Relaxed structures from a DFT study of interstitial O in amorphous Ga2O3

They can include metastable forms and reference structures, such as a clean host or a free molecule. Learned potentials proposed many of the starting structures, and made any amorphous part.

A periodic cell (Ga72O109), relaxed in r2SCAN:
181
Lattice="12.8758 0 0 0 12.8758 0 0 0 12.8758" pbc="T T T"
O 0.049 2.992 0.032
Ga 10.599 9.629 0.02
O 1.727 0.687 0.201
O 2.957 3.423 0.192
O 2.596 8.816 0.213
O 7.863 6.223 0.303
O 1.14 10.958 0.337
Ga 11.303 2.212 0.677
O 12.77 8.376 0.746
O 2.8 6.369 0.801
Ga 3.955 7.833 0.848
Ga 1.527 2.373 0.882
Ga 4.751 3.078 0.94
O 8.327 12.067 0.92
O 12.002 0.45 1.028
O 4.672 1.191 1.127
Ga 6.984 10.764 1.107
O 10.789 4.389 1.197
Ga 6.762 7.421 1.239
O 6.343 4.066 1.311
O 9.518 2.08 1.432
Ga 12.277 5.444 1.479
O 7.618 9.054 1.473
O 10.473 9.449 1.867
Ga 8.851 0.5 2.143
Ga 1.329 10.661 2.126
Ga 2.698 5.127 2.175
O 4.879 8.632 2.207
O 5.636 11.42 2.164
O 3.889 3.714 2.542
O 0.851 4.849 2.5
O 11.436 6.73 2.533
Ga 5.505 0.352 2.573
O 11.738 2.368 2.627
Ga 11.952 8.488 2.582
O 2.899 11.243 2.692
O 7.181 1.134 2.781
O 1.558 2.317 2.75
O 6.306 6.462 2.785
Ga 11.978 0.304 2.892
Ga 7 4.738 2.867
O 0.936 8.923 2.922
Ga 8.917 9.265 2.876
Ga 10.005 3.235 2.987
O 8.828 4.758 3.054
Ga 4.349 10.311 3.135
O 12.863 11.477 3.181
O 10.174 12.801 3.315
O 3.364 6.314 3.463
Ga 0.116 3.388 3.55
O 8.112 10.693 3.616
Ga 10.118 6.019 3.676
O 8.895 7.557 3.653
Ga 3.178 2.442 3.785
Ga 4.927 7.379 3.797
O 4.437 0.996 3.941
O 11.198 4.408 4.061
O 6.434 3.655 4.276
O 11.377 9.135 4.335
O 9.232 2.18 4.409
Ga 1.943 8.465 4.432
O 3.73 8.854 4.428
Ga 7.39 2.008 4.501
O 12.239 0.92 4.679
O 6.218 8.408 4.733
Ga 12.558 10.501 4.77
O 4.733 11.209 4.834
Ga 10.351 0.724 5.106
Ga 7.719 7.447 5.137
O 2.283 1.377 5.153
O 3.091 3.825 5.207
Ga 7.821 11.452 5.22
O 6.941 0.305 5.259
O 0.4 3.827 5.339
Ga 3.134 5.659 5.253
Ga 3.64 12.762 5.329
O 10.76 6.486 5.406
O 1.691 6.907 5.373
O 4.985 6.103 5.55
O 1.093 9.59 5.632
Ga 10.549 8.276 5.787
Ga 5.25 9.689 5.773
Ga 11.826 4.943 5.884
O 7.752 5.691 5.876
Ga 0.584 0.184 5.958
Ga 6.221 4.522 5.977
O 9.358 12.124 5.989
O 12.069 11.665 6.084
O 2.128 11.939 6.052
Ga 1.709 2.821 6.199
O 8.761 8.539 6.193
O 6.844 10.483 6.506
O 6.846 2.703 6.589
Ga 6.299 0.838 6.892
O 10.328 1.432 6.893
O 4.54 0.403 7.038
O 4.529 8.686 7.144
O 0.554 1.562 7.176
Ga 1.339 7.108 7.212
O 11.303 9.128 7.213
Ga 1.914 10.382 7.198
O 12.781 5.995 7.275
O 10.998 4.215 7.444
O 2.957 6.111 7.408
Ga 5.014 6.889 7.487
Ga 9.344 0.042 7.678
O 5.221 4.887 7.736
Ga 8.258 6.073 7.712
O 6.889 7.378 7.692
Ga 7.526 9.19 7.723
Ga 11.722 10.878 7.819
O 2.365 3.173 7.89
O 7.674 0.676 8.1
O 0.613 11.332 8.147
Ga 11.012 2.527 8.184
O 1.444 8.663 8.178
O 3.483 10.774 8.249
Ga 7.791 2.668 8.34
Ga 3.364 4.59 8.33
O 9.878 6.663 8.284
O 7.698 4.559 8.572
Ga 11.499 5.678 8.621
Ga 3.898 12.547 8.649
O 10.641 12.146 8.696
Ga 10.55 8.491 8.835
Ga 1.254 1.98 8.921
O 8.933 9.304 8.902
Ga 4.569 9.313 8.989
O 6.4 9.89 9.212
O 2.271 0.381 9.253
O 9.399 2.404 9.252
O 12.307 2.255 9.427
O 6.187 2.585 9.371
O 4.664 7.394 9.379
Ga 5.936 4.421 9.479
O 11.872 7.417 9.564
O 11.711 9.951 9.624
Ga 0.463 8.901 9.825
Ga 1.048 11.964 9.791
O 5.271 12.588 9.909
O 3.996 4.37 10.009
O 12.186 4.957 10.228
O 1.556 2.972 10.527
Ga 7.965 9.709 10.502
O 1.51 10.358 10.549
O 8.891 11.304 10.625
Ga 10.769 11.881 10.611
O 7.396 7.904 10.757
O 4.207 9.654 10.817
O 12.641 12.691 10.846
Ga 5.75 1.555 10.858
O 6.331 5.478 10.916
Ga 5.708 7.221 10.873
Ga 12.611 3.29 11.007
O 0.99 7.573 11.033
Ga 9.157 2.111 11.102
Ga 5.24 11.155 11.089
O 3.91 1.44 11.233
Ga 3.245 3.2 11.233
Ga 12.133 6.572 11.264
O 7.423 1.101 11.463
O 9.942 0.505 11.589
O 10.201 6.154 11.607
O 10.796 2.98 11.762
O 8.415 3.723 11.881
Ga 8.721 7.219 11.858
O 9.245 8.971 11.914
Ga 8.308 12.427 11.936
O 5.483 3.189 12.036
Ga 2.613 10.276 12.001
O 6.757 10.88 12.094
O 11.284 11.147 12.3
Ga 6.843 4.485 12.428
Ga 9.955 4.542 12.44
O 3.889 11.603 12.37
O 11.705 8.131 12.639
Ga 3.475 0.44 12.749
O 5.432 7.445 12.735
Ga 12.848 12.269 12.663
O 0.176 5.864 12.777
Ga 1.381 7.358 12.814

A periodic cell (Ga72O109), relaxed in HSE06:
181
Lattice="12.8758 0 0 0 12.8758 0 0 0 12.8758" pbc="T T T"
O 0.053 2.99 0.027
Ga 10.598 9.62 0.019
O 1.731 0.695 0.212
O 2.961 3.419 0.18
O 2.597 8.813 0.186
O 7.853 6.233 0.299
O 1.126 10.962 0.343
Ga 11.314 2.225 0.695
O 12.765 8.361 0.742
O 2.794 6.383 0.813
Ga 3.951 7.841 0.838
Ga 1.53 2.379 0.881
Ga 4.75 3.082 0.933
O 8.318 12.083 0.923
O 12.002 0.456 1.033
O 4.673 1.198 1.13
Ga 6.98 10.779 1.12
O 10.805 4.383 1.189
Ga 6.756 7.428 1.232
O 6.335 4.08 1.31
O 9.529 2.09 1.447
Ga 12.279 5.449 1.476
O 7.604 9.064 1.478
O 10.47 9.435 1.864
Ga 8.848 0.514 2.137
Ga 1.318 10.661 2.13
Ga 2.699 5.139 2.185
O 4.867 8.635 2.202
O 5.636 11.428 2.183
O 3.878 3.716 2.529
O 0.852 4.859 2.497
O 11.437 6.729 2.531
Ga 5.503 0.361 2.577
O 11.745 2.369 2.64
Ga 11.952 8.485 2.583
O 1.562 2.338 2.747
O 2.893 11.225 2.682
O 7.179 1.138 2.785
O 6.31 6.468 2.778
Ga 11.966 0.295 2.895
Ga 7.006 4.745 2.861
O 0.93 8.925 2.929
Ga 8.913 9.259 2.87
Ga 10.011 3.236 2.999
O 8.834 4.76 3.048
Ga 4.344 10.316 3.142
O 12.853 11.471 3.184
O 10.163 12.817 3.313
Ga 0.122 3.399 3.544
O 3.381 6.31 3.471
O 8.124 10.683 3.626
Ga 10.122 6.019 3.672
O 8.899 7.559 3.657
Ga 3.177 2.449 3.784
Ga 4.929 7.387 3.784
O 4.43 0.996 3.938
O 11.198 4.411 4.058
O 6.453 3.665 4.278
O 11.384 9.13 4.335
O 9.232 2.186 4.418
Ga 1.947 8.472 4.435
O 3.734 8.853 4.421
Ga 7.391 2.013 4.498
O 12.228 0.893 4.684
O 6.215 8.396 4.736
Ga 12.559 10.495 4.774
O 4.717 11.203 4.845
Ga 10.346 0.732 5.107
O 2.293 1.387 5.15
Ga 7.72 7.444 5.136
O 3.078 3.837 5.198
Ga 7.827 11.458 5.217
O 6.943 0.313 5.26
O 0.391 3.818 5.334
Ga 3.149 5.665 5.259
Ga 3.635 12.771 5.336
O 10.767 6.483 5.398
O 1.714 6.917 5.38
O 4.992 6.094 5.565
O 1.107 9.603 5.627
Ga 10.55 8.269 5.778
Ga 5.26 9.687 5.771
Ga 11.827 4.941 5.883
O 7.753 5.694 5.88
Ga 0.57 0.176 5.968
Ga 6.228 4.528 5.979
O 9.355 12.143 5.984
O 12.075 11.648 6.095
O 2.121 11.952 6.054
Ga 1.708 2.822 6.191
O 8.766 8.524 6.192
O 6.86 10.472 6.492
O 6.837 2.71 6.592
Ga 6.298 0.849 6.887
O 10.342 1.425 6.905
O 4.544 0.4 7.041
O 4.552 8.689 7.149
O 0.567 1.56 7.17
Ga 1.346 7.101 7.213
O 11.3 9.12 7.202
Ga 1.911 10.391 7.199
O 12.786 5.994 7.269
O 11.012 4.212 7.444
O 2.96 6.11 7.417
Ga 5.024 6.891 7.494
Ga 9.349 0.044 7.675
O 5.22 4.892 7.746
Ga 8.261 6.07 7.712
O 6.898 7.373 7.69
Ga 7.537 9.181 7.713
Ga 11.722 10.863 7.828
O 2.359 3.182 7.883
O 7.68 0.687 8.083
Ga 11.002 2.533 8.193
O 1.435 8.66 8.169
O 3.485 10.772 8.238
O 0.61 11.33 8.151
Ga 7.783 2.671 8.342
Ga 3.366 4.587 8.328
O 9.884 6.647 8.279
O 7.691 4.559 8.567
Ga 11.509 5.673 8.618
Ga 3.892 12.542 8.647
O 10.619 12.114 8.699
Ga 10.563 8.473 8.82
Ga 1.256 1.98 8.91
O 8.946 9.28 8.894
Ga 4.59 9.322 8.989
O 6.424 9.88 9.2
O 2.264 0.376 9.253
O 9.39 2.412 9.255
O 12.309 2.252 9.419
O 6.186 2.589 9.373
O 4.681 7.405 9.385
Ga 5.931 4.42 9.481
O 11.87 7.397 9.563
O 11.724 9.923 9.61
Ga 0.472 8.895 9.818
Ga 1.039 11.962 9.793
O 5.254 12.589 9.912
O 3.991 4.357 10.006
O 12.175 4.945 10.232
O 1.55 2.966 10.517
Ga 7.979 9.688 10.478
O 1.507 10.359 10.55
O 8.879 11.284 10.639
Ga 10.746 11.889 10.618
O 7.405 7.894 10.762
O 4.212 9.683 10.804
Ga 5.749 1.568 10.861
O 6.323 5.468 10.921
Ga 5.72 7.214 10.875
O 12.629 12.674 10.85
Ga 12.608 3.279 11.002
O 0.985 7.566 11.026
Ga 9.151 2.106 11.103
Ga 5.227 11.177 11.108
O 3.915 1.447 11.242
Ga 3.231 3.194 11.226
Ga 12.134 6.564 11.26
O 7.417 1.1 11.453
O 9.914 0.494 11.576
O 10.207 6.15 11.627
O 10.798 2.962 11.768
O 8.424 3.72 11.892
Ga 8.728 7.213 11.865
O 9.242 8.961 11.924
Ga 8.278 12.417 11.932
O 5.498 3.183 12.043
Ga 2.604 10.287 12.001
O 6.737 10.925 12.118
O 11.266 11.145 12.299
Ga 6.85 4.479 12.43
Ga 9.97 4.529 12.435
O 3.868 11.614 12.372
O 11.731 8.15 12.64
O 5.427 7.455 12.731
Ga 12.824 12.259 12.667
Ga 3.473 0.451 12.757
O 0.173 5.872 12.776
Ga 1.38 7.358 12.804

A periodic cell (Ga72O109, charge -1, net moment 1 μB), relaxed in r2SCAN:
181
Lattice="12.8758 0 0 0 12.8758 0 0 0 12.8758" pbc="T T T"
O 0.055 3.053 0.044
Ga 10.934 9.464 0.126
O 1.73 0.759 0.189
O 2.967 3.466 0.172
Ga 1.125 7.717 0.168
O 7.841 6.191 0.307
O 2.565 8.979 0.366
O 1.176 11.051 0.358
Ga 11.295 2.26 0.726
O 12.509 8.656 0.791
Ga 1.542 2.432 0.888
Ga 4.742 3.129 0.95
O 2.585 6.523 0.896
Ga 3.87 7.848 0.886
O 11.995 0.481 1.032
O 8.285 12.077 0.977
O 10.783 4.353 1.108
O 4.657 1.241 1.167
Ga 6.716 7.388 1.205
Ga 6.948 10.774 1.175
O 6.35 4.061 1.299
Ga 12.222 5.452 1.385
O 7.562 9.034 1.432
O 9.502 2.079 1.472
O 10.401 9.441 1.934
Ga 1.324 10.587 2.121
Ga 8.825 0.508 2.173
Ga 2.634 5.214 2.207
O 4.834 8.641 2.235
O 5.585 11.449 2.199
O 0.784 4.856 2.433
O 3.847 3.785 2.533
O 11.409 6.72 2.498
Ga 5.5 0.386 2.603
O 11.72 2.373 2.648
Ga 11.924 8.497 2.617
O 7.17 1.162 2.827
O 1.556 2.35 2.752
O 6.274 6.454 2.774
O 2.843 11.224 2.784
Ga 11.963 0.259 2.882
Ga 6.991 4.739 2.862
Ga 8.839 9.236 2.854
Ga 9.976 3.213 3.032
O 8.822 4.744 3.046
O 0.963 8.862 2.967
Ga 4.321 10.314 3.176
O 12.835 11.424 3.163
O 10.159 12.78 3.323
Ga 0.1 3.417 3.524
O 3.308 6.356 3.515
O 8.864 7.536 3.643
O 8.032 10.672 3.599
Ga 10.104 6.022 3.663
Ga 3.171 2.484 3.789
Ga 4.928 7.369 3.829
O 4.428 1.03 3.963
O 11.171 4.408 4.058
O 6.436 3.679 4.298
O 11.421 9.101 4.396
O 9.231 2.158 4.451
Ga 1.966 8.431 4.473
O 3.753 8.854 4.499
Ga 7.382 2.024 4.568
O 12.233 0.88 4.657
O 6.239 8.415 4.741
Ga 12.588 10.487 4.785
O 4.727 11.214 4.876
Ga 10.349 0.678 5.109
Ga 7.73 7.443 5.148
O 2.274 1.398 5.163
O 3.084 3.837 5.205
Ga 7.793 11.429 5.216
O 6.934 0.282 5.273
O 0.391 3.835 5.307
Ga 3.154 5.667 5.33
Ga 3.64 12.779 5.341
O 10.744 6.478 5.402
O 1.692 6.902 5.445
O 4.994 6.134 5.508
O 1.128 9.601 5.654
Ga 10.575 8.257 5.841
Ga 5.237 9.665 5.798
Ga 0.6 0.208 5.928
Ga 11.818 4.936 5.864
O 7.791 5.699 5.88
Ga 6.233 4.56 5.997
O 9.347 12.08 5.986
O 12.085 11.653 6.098
O 2.131 11.967 6.092
Ga 1.714 2.874 6.202
O 8.78 8.561 6.179
O 6.844 10.466 6.527
O 6.891 2.664 6.574
Ga 6.309 0.821 6.911
O 10.36 1.359 6.901
O 4.541 0.417 7.046
O 0.55 1.58 7.142
O 12.763 5.972 7.24
O 4.574 8.652 7.197
Ga 1.924 10.396 7.211
Ga 1.337 7.089 7.289
O 11.315 9.09 7.287
O 10.995 4.166 7.425
O 3.006 6.12 7.439
Ga 5.025 6.841 7.543
O 5.377 4.962 7.676
Ga 8.27 6.037 7.732
O 6.931 7.364 7.741
Ga 7.571 9.155 7.696
Ga 9.341 12.874 7.681
Ga 11.708 10.856 7.815
O 2.212 3.33 7.924
O 7.679 0.635 8.118
Ga 11.025 2.481 8.176
O 1.475 8.679 8.209
O 3.51 10.76 8.238
O 0.595 11.29 8.196
Ga 7.818 2.648 8.348
O 9.903 6.655 8.281
O 7.789 4.51 8.598
Ga 11.47 5.643 8.583
Ga 3.909 12.531 8.641
O 10.584 12.048 8.726
Ga 2.773 4.845 8.761
Ga 1.264 1.995 8.872
O 8.954 9.202 8.929
Ga 10.607 8.427 8.954
Ga 4.594 9.299 9.024
O 2.284 0.407 9.201
O 6.437 9.851 9.213
O 9.425 2.32 9.254
O 12.319 2.138 9.409
O 6.2 2.57 9.355
Ga 5.887 4.411 9.394
O 12.009 7.327 9.529
O 4.699 7.392 9.45
O 1.456 5.758 9.733
O 11.709 9.919 9.687
Ga 0.52 9.046 9.82
Ga 1.034 12.057 9.791
O 5.275 12.571 9.897
O 4.01 4.32 9.981
O 12.181 4.767 10.154
Ga 7.936 9.656 10.447
O 1.573 2.9 10.541
O 1.569 10.483 10.55
O 8.904 11.148 10.744
Ga 10.757 11.755 10.659
O 4.211 9.691 10.844
Ga 5.765 1.557 10.852
O 6.38 5.454 10.854
Ga 12.852 6.348 10.906
Ga 5.752 7.188 10.932
O 12.604 12.701 10.862
Ga 12.61 3.104 11.013
Ga 9.145 2.001 11.1
O 7.4 8.008 11.073
Ga 5.229 11.195 11.134
O 3.932 1.413 11.24
Ga 3.284 3.169 11.236
O 1.028 7.91 11.191
O 7.413 1.023 11.441
O 10.146 6.005 11.431
O 9.904 0.389 11.59
O 10.81 2.848 11.749
O 8.412 3.598 11.895
Ga 8.854 7.162 11.925
O 9.74 8.733 11.886
O 5.482 3.187 12.029
Ga 2.62 10.342 12.031
Ga 8.268 12.341 11.98
O 6.723 10.945 12.162
Ga 9.976 4.472 12.314
O 11.338 11.082 12.343
Ga 6.876 4.465 12.395
O 3.905 11.643 12.421
O 0.101 6.104 12.746
Ga 12.816 12.274 12.675
Ga 3.477 0.474 12.791
O 5.321 7.338 12.776

A periodic cell (Ga72O109, charge -1, net moment 1 μB), relaxed in HSE06:
181
Lattice="12.8758 0 0 0 12.8758 0 0 0 12.8758" pbc="T T T"
O 0.056 3.042 0.037
Ga 10.937 9.463 0.138
O 1.739 0.763 0.2
O 2.972 3.458 0.16
Ga 1.118 7.715 0.154
O 7.825 6.204 0.308
O 2.562 8.966 0.331
O 1.167 11.053 0.365
Ga 11.304 2.262 0.738
O 12.511 8.654 0.798
Ga 1.544 2.434 0.885
Ga 4.742 3.132 0.944
O 2.581 6.529 0.907
Ga 3.863 7.85 0.878
O 11.997 0.48 1.038
O 8.28 12.092 0.978
O 10.796 4.347 1.109
O 4.663 1.246 1.168
Ga 6.705 7.399 1.205
Ga 6.947 10.787 1.181
O 6.34 4.076 1.301
Ga 12.223 5.456 1.393
O 7.549 9.045 1.442
O 9.513 2.085 1.485
O 10.405 9.435 1.943
Ga 1.315 10.595 2.129
Ga 8.821 0.519 2.171
Ga 2.633 5.219 2.213
O 4.823 8.638 2.23
O 5.59 11.455 2.214
O 0.786 4.858 2.433
O 3.834 3.782 2.52
O 11.413 6.719 2.504
Ga 5.499 0.392 2.606
Ga 11.928 8.494 2.622
O 1.559 2.364 2.748
O 11.725 2.369 2.658
O 7.168 1.165 2.833
O 6.279 6.46 2.773
O 2.845 11.209 2.771
Ga 11.951 0.252 2.887
Ga 6.996 4.745 2.86
Ga 8.838 9.234 2.851
Ga 9.983 3.215 3.037
O 8.826 4.746 3.045
O 0.962 8.872 2.975
Ga 4.322 10.315 3.179
O 12.832 11.423 3.174
O 10.149 12.795 3.322
Ga 0.105 3.42 3.518
O 3.324 6.348 3.518
O 8.87 7.539 3.648
O 8.044 10.666 3.608
Ga 10.107 6.02 3.663
Ga 3.168 2.487 3.789
Ga 4.93 7.371 3.823
O 4.419 1.028 3.959
O 11.172 4.409 4.055
O 6.451 3.689 4.303
O 11.434 9.094 4.399
O 9.231 2.164 4.457
Ga 1.974 8.442 4.473
O 3.759 8.853 4.491
Ga 7.384 2.031 4.569
O 12.222 0.857 4.664
O 6.238 8.408 4.742
Ga 12.592 10.481 4.791
O 4.713 11.208 4.882
Ga 10.343 0.689 5.111
Ga 7.732 7.442 5.145
O 2.282 1.406 5.162
O 3.07 3.846 5.198
Ga 7.799 11.438 5.213
O 6.936 0.289 5.274
O 0.382 3.822 5.303
Ga 3.164 5.671 5.329
Ga 3.636 12.785 5.346
O 10.752 6.473 5.397
O 1.71 6.911 5.44
O 4.998 6.133 5.516
O 1.143 9.609 5.652
Ga 10.577 8.249 5.83
Ga 5.248 9.665 5.794
Ga 0.587 0.2 5.939
Ga 11.82 4.93 5.863
O 7.789 5.703 5.881
Ga 6.238 4.567 6.001
O 9.346 12.099 5.981
O 12.093 11.636 6.11
O 2.124 11.975 6.089
Ga 1.711 2.872 6.197
O 8.786 8.548 6.177
O 6.86 10.458 6.511
O 6.884 2.669 6.575
Ga 6.308 0.829 6.907
O 10.37 1.355 6.912
O 4.546 0.412 7.048
O 0.563 1.574 7.14
O 12.776 5.963 7.238
O 4.594 8.659 7.197
Ga 1.923 10.404 7.212
Ga 1.339 7.091 7.272
O 11.313 9.082 7.274
O 11.009 4.16 7.422
O 3.004 6.126 7.441
Ga 5.04 6.851 7.545
O 5.376 4.972 7.682
Ga 8.275 6.035 7.728
O 6.942 7.362 7.733
Ga 7.581 9.149 7.685
Ga 9.346 12.874 7.679
Ga 11.709 10.841 7.825
O 2.201 3.333 7.92
O 7.686 0.644 8.102
Ga 11.016 2.484 8.185
O 1.464 8.674 8.199
O 3.51 10.76 8.23
O 0.595 11.285 8.201
Ga 7.813 2.65 8.348
O 9.91 6.636 8.274
O 7.781 4.511 8.585
Ga 11.482 5.629 8.581
Ga 3.905 12.529 8.64
Ga 2.798 4.837 8.742
O 10.565 12.02 8.728
Ga 1.262 1.991 8.869
Ga 10.617 8.407 8.93
O 8.966 9.183 8.919
Ga 4.615 9.31 9.021
O 2.277 0.4 9.205
O 6.458 9.847 9.196
O 9.417 2.33 9.257
O 12.317 2.136 9.405
O 6.204 2.576 9.357
Ga 5.89 4.412 9.394
O 12.005 7.305 9.518
O 4.721 7.405 9.451
O 11.716 9.895 9.67
O 1.49 5.735 9.775
Ga 0.525 9.036 9.815
Ga 1.031 12.047 9.794
O 5.262 12.574 9.898
O 4.012 4.302 9.975
O 12.17 4.76 10.158
Ga 7.948 9.64 10.423
O 1.566 2.893 10.534
O 1.564 10.476 10.552
Ga 10.74 11.755 10.664
O 4.218 9.716 10.828
O 8.895 11.129 10.764
Ga 5.77 1.577 10.859
O 6.372 5.449 10.859
Ga 12.807 6.338 10.919
Ga 5.765 7.187 10.935
O 12.6 12.681 10.864
Ga 12.603 3.107 11.006
Ga 9.143 2.001 11.102
O 7.41 8.007 11.074
Ga 5.219 11.215 11.146
O 3.942 1.421 11.248
Ga 3.268 3.163 11.227
O 0.995 7.893 11.183
O 7.414 1.026 11.433
O 10.151 6.008 11.468
O 9.886 0.38 11.573
O 10.808 2.835 11.76
O 8.419 3.601 11.904
Ga 8.857 7.164 11.944
O 9.742 8.727 11.916
O 5.5 3.185 12.037
Ga 2.613 10.352 12.032
Ga 8.251 12.339 11.977
O 6.704 10.983 12.181
Ga 9.987 4.462 12.318
O 11.333 11.075 12.339
Ga 6.882 4.465 12.4
O 3.887 11.653 12.418
Ga 12.8 12.265 12.678
Ga 3.48 0.485 12.795
O 0.094 6.106 12.754
O 5.318 7.353 12.771

A periodic cell (Ga72O109, charge -2), relaxed in r2SCAN:
181
Lattice="12.8758 0 0 0 12.8758 0 0 0 12.8758" pbc="T T T"
O 0.057 3.079 0.032
Ga 1.123 7.712 0.145
Ga 10.949 9.418 0.147
O 1.721 0.783 0.197
O 2.975 3.47 0.168
O 7.82 6.185 0.321
O 2.551 9.004 0.411
O 1.156 11.065 0.373
Ga 11.277 2.309 0.715
O 12.538 8.65 0.822
Ga 1.535 2.458 0.889
O 2.589 6.531 0.911
Ga 3.857 7.865 0.914
O 11.979 0.51 1.027
Ga 4.74 3.139 0.954
O 10.78 4.403 0.963
O 8.283 12.069 0.997
O 4.652 1.248 1.179
Ga 6.705 7.386 1.211
Ga 6.936 10.777 1.21
O 6.362 4.038 1.3
Ga 12.242 5.458 1.27
O 7.554 9.034 1.436
O 9.496 2.091 1.493
O 10.414 9.413 1.954
Ga 1.316 10.545 2.127
Ga 8.828 0.51 2.174
Ga 2.624 5.241 2.241
O 5.569 11.451 2.227
O 4.828 8.643 2.262
O 0.768 4.878 2.395
O 3.847 3.81 2.533
O 11.421 6.693 2.454
Ga 5.493 0.389 2.616
O 11.714 2.419 2.628
Ga 11.941 8.465 2.646
O 7.17 1.154 2.836
O 1.548 2.387 2.754
O 6.253 6.439 2.768
O 2.826 11.219 2.783
Ga 11.967 0.26 2.869
Ga 7.003 4.736 2.852
Ga 8.842 9.221 2.853
O 8.836 4.732 3.027
O 0.964 8.84 3.023
Ga 9.968 3.192 3.073
Ga 4.294 10.307 3.203
O 12.823 11.417 3.15
O 10.165 12.78 3.32
Ga 0.081 3.47 3.52
Ga 10.119 6.016 3.634
O 3.262 6.383 3.562
O 8.849 7.512 3.617
O 8.034 10.665 3.59
Ga 3.164 2.502 3.789
Ga 4.923 7.354 3.852
O 4.421 1.043 3.972
O 11.159 4.402 4.074
O 6.462 3.672 4.293
O 11.42 9.093 4.414
O 9.233 2.135 4.476
O 3.745 8.848 4.531
O 12.239 0.89 4.637
Ga 7.383 2.011 4.58
Ga 1.947 8.389 4.562
O 6.246 8.408 4.745
Ga 12.581 10.493 4.78
O 4.708 11.216 4.892
Ga 10.365 0.651 5.115
Ga 7.743 7.431 5.144
O 2.262 1.405 5.156
O 3.078 3.847 5.191
Ga 7.787 11.419 5.21
O 6.919 0.268 5.273
O 0.387 3.861 5.309
Ga 3.154 5.682 5.398
O 10.735 6.483 5.372
Ga 3.629 12.789 5.354
O 5.04 6.103 5.47
O 1.69 6.904 5.588
O 1.128 9.652 5.65
Ga 5.226 9.654 5.801
Ga 0.601 0.227 5.928
Ga 11.809 4.959 5.9
O 7.83 5.691 5.88
Ga 10.597 8.241 5.874
Ga 6.26 4.572 5.977
O 9.335 12.077 5.985
O 12.067 11.675 6.086
O 2.128 11.993 6.131
Ga 1.715 2.893 6.192
O 8.79 8.572 6.157
O 6.843 10.459 6.516
O 6.909 2.648 6.571
Ga 6.303 0.815 6.914
O 10.386 1.333 6.904
O 4.534 0.426 7.056
O 0.54 1.609 7.135
O 12.687 6 7.246
O 4.596 8.643 7.209
Ga 1.899 10.392 7.232
O 11.3 9.111 7.313
O 10.97 4.152 7.449
O 3.155 6.067 7.38
Ga 5.042 6.825 7.555
Ga 1.377 6.968 7.552
Ga 9.332 0 7.683
O 5.469 4.958 7.675
Ga 8.297 6.021 7.743
O 6.955 7.351 7.738
Ga 7.586 9.139 7.667
Ga 11.693 10.873 7.81
O 2.271 3.32 7.905
O 7.667 0.617 8.121
Ga 11.043 2.466 8.178
O 9.931 6.674 8.245
O 1.466 8.721 8.217
O 3.505 10.761 8.239
O 0.57 11.329 8.199
Ga 7.833 2.638 8.348
O 7.844 4.492 8.623
Ga 11.457 5.629 8.644
Ga 3.89 12.531 8.644
O 10.544 12.025 8.735
Ga 2.794 4.855 8.773
Ga 1.287 2.031 8.862
O 8.949 9.174 8.93
Ga 10.62 8.418 8.989
Ga 4.588 9.298 9.027
O 2.272 0.429 9.212
O 9.434 2.26 9.246
O 6.432 9.857 9.179
O 1.546 6.031 9.349
O 12.348 2.144 9.411
O 6.217 2.566 9.362
Ga 5.923 4.411 9.402
O 4.721 7.396 9.458
O 12.045 7.358 9.558
O 11.695 9.947 9.718
Ga 0.517 9.063 9.831
Ga 1.006 12.089 9.798
O 5.257 12.568 9.902
O 4.04 4.323 9.983
O 12.128 4.794 10.233
Ga 7.887 9.646 10.401
O 1.594 2.994 10.516
O 1.56 10.523 10.554
Ga 0.281 6.301 10.721
Ga 10.748 11.687 10.668
O 4.204 9.697 10.849
O 8.899 11.071 10.803
Ga 5.765 1.551 10.854
O 6.396 5.458 10.868
O 12.568 12.692 10.88
Ga 12.614 3.142 11.001
Ga 5.733 7.182 10.958
Ga 9.14 1.948 11.097
O 9.866 5.917 11.146
O 7.353 8.055 11.134
O 3.928 1.411 11.246
Ga 3.31 3.176 11.236
O 1.123 7.958 11.187
Ga 5.197 11.211 11.161
O 7.4 0.983 11.435
O 9.882 0.333 11.588
O 10.813 2.792 11.72
O 8.412 3.532 11.899
Ga 8.807 7.138 11.902
O 9.817 8.626 11.903
O 5.486 3.182 12.03
Ga 2.587 10.346 12.044
Ga 8.248 12.303 11.995
Ga 9.999 4.468 12.147
O 6.683 10.98 12.2
Ga 6.906 4.446 12.399
O 11.32 11.053 12.377
O 3.871 11.65 12.436
O 0.151 6.107 12.636
Ga 12.776 12.266 12.69
Ga 3.463 0.486 12.806
O 5.296 7.337 12.795
